Relaxed surfaces of Ag2SnSe2S (Cmc21)

Miller indices refer to the conventional cell with roughly a = 12.8 Å, b = 7.4 Å, c = 6.9 Å. A slab's termination, or an adsorbate's site, needn't be the most stable one. Unless it was free, the lattice is the bulk crystal's, which may come from another functional.

A (100) slab with N added as an adsorbate (8 Ag, 1 N, 4 S, 8 Se and 4 Sn atoms, net moment 1 μB), relaxed in RPBE with the first 16 atoms held:
25
Lattice="7.0353 0 0 0 7.523 0 0 0 25.237" pbc="T T F"
Se 0.852 1.441 5.909
Se 4.37 6.082 5.909
Ag 3.31 0.866 6.641
Ag 6.827 6.657 6.641
Sn 0.172 2.536 8.097
S 4.613 2.617 8.121
S 1.095 4.906 8.121
Sn 3.689 4.987 8.097
Ag 3.558 1.211 10.127
Ag 0.041 6.312 10.127
Se 0.875 1.361 10.259
Se 4.392 6.162 10.259
Se 4.392 2.401 12.478
Se 0.875 5.122 12.478
Ag 0.041 2.55 12.61
Ag 3.558 4.973 12.61
Sn 3.789 1.077 14.645
S 4.83 6.294 14.636
N 1.645 0.597 14.722
Sn 0.441 6.297 14.712
S 0.864 2.066 14.867
Ag 3.468 4.555 16.127
Ag 6.353 3.436 16.742
Se 4.174 2.14 16.968
Se 1.043 5.311 16.985

A (100) slab with N added as an adsorbate (8 Ag, 1 N, 4 S, 8 Se and 4 Sn atoms, net moment 1 μB), relaxed in RPBE with the first 16 atoms held:
25
Lattice="7.0353 0 0 0 7.523 0 0 0 25.237" pbc="T T F"
Se 0.852 1.441 5.909
Se 4.37 6.082 5.909
Ag 3.31 0.866 6.641
Ag 6.827 6.657 6.641
Sn 0.172 2.536 8.097
S 4.613 2.617 8.121
S 1.095 4.906 8.121
Sn 3.689 4.987 8.097
Ag 3.558 1.211 10.127
Ag 0.041 6.312 10.127
Se 0.875 1.361 10.259
Se 4.392 6.162 10.259
Se 4.392 2.401 12.478
Se 0.875 5.122 12.478
Ag 0.041 2.55 12.61
Ag 3.558 4.973 12.61
S 4.932 6.598 13.97
Sn 0.35 6.405 14.656
S 0.888 1.419 14.788
Sn 3.41 1.663 14.784
N 3.981 7.19 15.174
Ag 3.437 5.301 16.197
Ag 6.665 3.201 16.271
Se 4.136 2.923 16.91
Se 0.862 5.44 16.952

A (100) slab with N added as an adsorbate (8 Ag, 1 N, 4 S, 8 Se and 4 Sn atoms, net moment 1 μB), relaxed in RPBE with the first 16 atoms held:
25
Lattice="7.0353 0 0 0 7.523 0 0 0 25.237" pbc="T T F"
Se 0.852 1.441 5.909
Se 4.37 6.082 5.909
Ag 3.31 0.866 6.641
Ag 6.827 6.657 6.641
Sn 0.172 2.536 8.097
S 4.613 2.617 8.121
S 1.095 4.906 8.121
Sn 3.689 4.987 8.097
Ag 3.558 1.211 10.127
Ag 0.041 6.312 10.127
Se 0.875 1.361 10.259
Se 4.392 6.162 10.259
Se 4.392 2.401 12.478
Se 0.875 5.122 12.478
Ag 0.041 2.55 12.61
Ag 3.558 4.973 12.61
S 1.118 1.209 14.529
Sn 3.683 1.221 14.643
S 4.605 6.37 14.597
Sn 0.217 6.348 14.652
Ag 3.824 4.622 16.235
Ag 6.978 2.591 16.369
N 0.987 6.142 16.58
Se 4.461 2.187 16.894
Se 1.337 4.565 17.391

A (100) slab with N added as an adsorbate (8 Ag, 1 N, 4 S, 8 Se and 4 Sn atoms, net moment 1 μB), relaxed in RPBE with the first 16 atoms held:
25
Lattice="7.0353 0 0 0 7.523 0 0 0 25.237" pbc="T T F"
Se 0.852 1.441 5.909
Se 4.37 6.082 5.909
Ag 3.31 0.866 6.641
Ag 6.827 6.657 6.641
Sn 0.172 2.536 8.097
S 4.613 2.617 8.121
S 1.095 4.906 8.121
Sn 3.689 4.987 8.097
Ag 3.558 1.211 10.127
Ag 0.041 6.312 10.127
Se 0.875 1.361 10.259
Se 4.392 6.162 10.259
Se 4.392 2.401 12.478
Se 0.875 5.122 12.478
Ag 0.041 2.55 12.61
Ag 3.558 4.973 12.61
S 1.11 1.096 14.555
Sn 0.152 6.274 14.639
S 4.622 6.376 14.608
Sn 3.787 1.322 14.748
Ag 0.312 2.849 16.126
Ag 3.365 5.288 16.507
Se 0.791 5.274 16.911
Se 4.798 2.202 17.37
N 4.336 3.794 17.798

A (100) slab (8 Ag, 4 S, 8 Se and 4 Sn atoms), relaxed in RPBE with the first 16 atoms held:
24
Lattice="7.0353 0 0 0 7.523 0 0 0 25.237" pbc="T T F"
Se 0.852 1.441 5.909
Se 4.37 6.082 5.909
Ag 3.31 0.866 6.641
Ag 6.827 6.657 6.641
Sn 0.172 2.536 8.097
S 4.613 2.617 8.121
S 1.095 4.906 8.121
Sn 3.689 4.987 8.097
Ag 3.558 1.211 10.127
Ag 0.041 6.312 10.127
Se 0.875 1.361 10.259
Se 4.392 6.162 10.259
Se 4.392 2.401 12.478
Se 0.875 5.122 12.478
Ag 0.041 2.55 12.61
Ag 3.558 4.973 12.61
S 1.08 1.173 14.58
Sn 3.624 1.205 14.599
Sn 0.169 6.365 14.595
S 4.594 6.378 14.619
Ag 3.279 4.595 16.104
Ag 6.202 3.561 16.643
Se 4.099 2.201 16.918
Se 0.869 5.414 16.861
